Relaxed structures from a DFT study of these cases:
- GeCl4 adsorbed on dried amorphous SiO2, with strained, exposed Si and 1.4 free OH per nm²
- the reaction GeCl4 → GeCl3* + Cl* (opening one of the surface's Si-O bonds) on dried amorphous SiO2, with strained, exposed Si and 1.4 free OH per nm²
- the reaction GeCl4 → GeCl3* + Cl* on dried amorphous SiO2, with strained, exposed Si and 1.4 free OH per nm²
- the reaction O-H* + GeCl4 → O-GeCl3* + HCl on dried amorphous SiO2, with strained, exposed Si and 1.4 free OH per nm²

They can include metastable forms and reference structures, such as a clean host or a free molecule. Learned potentials proposed many of the starting structures, and made any amorphous part.

A slab (Cl3GeH7O58Si29), relaxed in r2SCAN+rVV10 with the first 34 atoms held:
98
Lattice="12.0481 0 0 -0.1842 12.0409 0 0 0 27.5" pbc="T T F"
H 6.495 8.504 6
H 1.397 2.37 6.221
H 5.891 4.253 6.189
H 11.44 11.547 6.236
O 0.269 11.59 6.618
O 0.771 2.226 6.933
O 8.161 3.645 7.092
H 10.634 4.226 7.212
Si 6.606 3.958 7.436
Si 6.571 8.685 7.449
Si 0.771 0.764 7.654
O 7.192 10.182 7.744
H 2.94 4.14 7.884
Si 9.444 3.98 8.027
O 5.941 2.668 8.148
O 7.549 7.546 8.092
O 5.076 8.57 8.086
O 2.237 0.405 8.21
O 6.488 5.182 8.481
O 9.145 0.083 8.704
O 11.695 0.874 8.784
O 9.067 5.368 8.81
O 3.884 10.753 8.875
O 9.703 2.679 8.951
Si 7.654 6.183 8.968
Si 7.948 10.878 9
Si 3.326 0.06 9.346
Si 10.2 1.178 9.301
Si 4.285 9.267 9.312
O 8.806 9.659 9.647
O 2.968 8.441 9.835
O 6.863 11.426 10.101
O 5.329 9.28 10.562
O 2.308 11.819 10.685
Si 2.975 4.293 9.355
O 3.063 5.886 9.521
Si 5.34 2.508 9.636
O 4.484 1.143 9.652
O 4.331 3.698 10.005
O 1.742 3.644 10.21
O 7.398 6.401 10.555
Si 2.863 7.041 10.603
O 6.59 2.656 10.651
O 10.472 1.081 10.868
O 1.408 6.803 11.281
Si 9.11 9.529 11.277
O 9.174 3.248 11.542
O 4.097 7.121 11.664
O 10.524 10.173 11.724
Si 7.072 11.624 11.681
O 8.117 0.939 11.839
Si 7.738 2.517 11.755
Si 1.372 3.324 11.77
O 9.018 7.997 11.785
Si 10.459 2.298 11.925
O 11.813 3.162 11.891
Si 7.743 7.01 12.014
Si 5.052 8.418 11.955
O 7.952 10.337 12.083
Si 2.034 0.295 12.163
O 2.096 1.935 12.229
O 6.453 7.859 12.525
O 0.321 11.906 12.503
O 5.797 11.928 12.645
O 1.796 4.631 12.68
Si 1.217 6.17 12.765
O 4.316 9.384 13.013
Si 11.339 10.756 13.009
O 8.083 5.894 13.146
O 7.231 2.96 13.197
O 2.838 11.644 13.249
O 10.207 1.585 13.332
O 11.758 6.116 13.363
O 0.215 9.539 13.551
O 1.954 7.309 13.693
Si 3.618 10.441 14.02
O 10.268 11.323 14.149
Si 9.342 0.513 14.236
Si 6.269 0.076 14.279
O 7.702 11.712 14.307
Si 1.208 8.587 14.414
Cl 4.604 5.323 14.706
Si 8.313 5.669 14.75
Si 7.55 2.629 14.756
O 2.464 9.579 14.86
O 4.858 11.175 14.864
O 6.265 1.57 14.994
Si 11.434 6.348 14.962
O 9.827 6.142 15.112
O 8.83 1.73 15.257
O 7.87 4.159 15.272
O 0.119 7.785 15.386
O 7.336 6.679 15.579
O 0.04 5.184 15.88
Ge 5.742 6.343 16.181
H 0.876 5.37 16.31
Cl 4.859 8.202 16.641
Cl 5.832 5.155 17.932

A slab (Cl4GeH8O58Si29), relaxed in r2SCAN+rVV10 with the first 34 atoms held:
100
Lattice="12.0481 0 0 -0.1842 12.0409 0 0 0 27.5" pbc="T T F"
H 6.495 8.504 6
H 1.397 2.37 6.221
H 5.891 4.253 6.189
H 11.44 11.547 6.236
O 0.269 11.59 6.618
O 0.771 2.226 6.933
O 8.161 3.645 7.092
H 10.634 4.226 7.212
Si 6.606 3.958 7.436
Si 6.571 8.685 7.449
Si 0.771 0.764 7.654
O 7.192 10.182 7.744
H 2.94 4.14 7.884
Si 9.444 3.98 8.027
O 5.941 2.668 8.148
O 7.549 7.546 8.092
O 5.076 8.57 8.086
O 2.237 0.405 8.21
O 6.488 5.182 8.481
O 9.145 0.083 8.704
O 11.695 0.874 8.784
O 9.067 5.368 8.81
O 3.884 10.753 8.875
O 9.703 2.679 8.951
Si 7.654 6.183 8.968
Si 7.948 10.878 9.001
Si 3.326 0.06 9.347
Si 10.2 1.178 9.301
Si 4.285 9.267 9.312
O 8.806 9.659 9.647
O 2.968 8.441 9.835
O 6.863 11.426 10.101
O 5.329 9.28 10.562
O 2.308 11.819 10.685
Si 2.919 4.278 9.375
Si 5.334 2.525 9.638
O 3.009 5.87 9.573
O 4.499 1.139 9.663
O 4.284 3.68 10.005
O 1.683 3.614 10.239
O 7.393 6.453 10.536
O 6.598 2.769 10.631
Si 2.864 7.052 10.64
O 10.442 1.039 10.893
Si 9.238 9.546 11.215
O 1.436 6.825 11.374
O 10.771 10.015 11.407
O 9.236 3.23 11.648
Si 7.738 2.6 11.748
O 4.125 7.138 11.674
Si 7.169 11.652 11.664
O 8.07 1.032 11.79
Si 1.35 3.268 11.812
O 9.062 8.043 11.767
Si 7.758 7.098 11.967
Si 5.061 8.447 11.96
Si 10.423 2.167 12.057
O 11.82 2.978 12.058
O 8.206 10.483 12.066
Si 2.095 0.289 12.175
O 2.161 1.92 12.248
O 6.501 7.978 12.493
O 0.379 11.873 12.463
O 1.76 4.584 12.703
Si 11.523 10.556 12.74
O 5.94 11.829 12.705
Si 1.231 6.131 12.834
O 4.336 9.403 13.028
O 8.074 5.989 13.084
O 7.208 3.105 13.162
O 0.476 9.4 13.261
O 2.899 11.659 13.271
O 11.755 6.11 13.399
O 10.07 1.463 13.5
O 2.022 7.184 13.815
O 10.307 10.924 13.761
Si 3.673 10.457 14.055
Si 6.344 0.124 14.312
Si 9.634 0.134 14.358
Si 1.292 8.543 14.38
O 7.818 11.886 14.504
Si 8.146 5.944 14.71
Si 7.249 2.959 14.756
O 6.158 1.671 14.871
O 2.514 9.566 14.872
O 4.932 11.196 14.891
Si 11.353 6.442 14.963
O 9.728 6.237 15.093
O 7.386 4.553 15.161
O 0.053 7.899 15.29
O 7.267 7.087 15.442
H 7.687 7.931 15.616
O 8.444 2.381 15.725
O -0.002 5.408 16
Cl 10.491 0.262 16.212
H 11.549 4.63 16.264
Ge 8.367 2.405 17.479
Cl 6.83 3.717 18.129
Cl 10.218 3.138 18.2
Cl 7.845 0.514 18.266
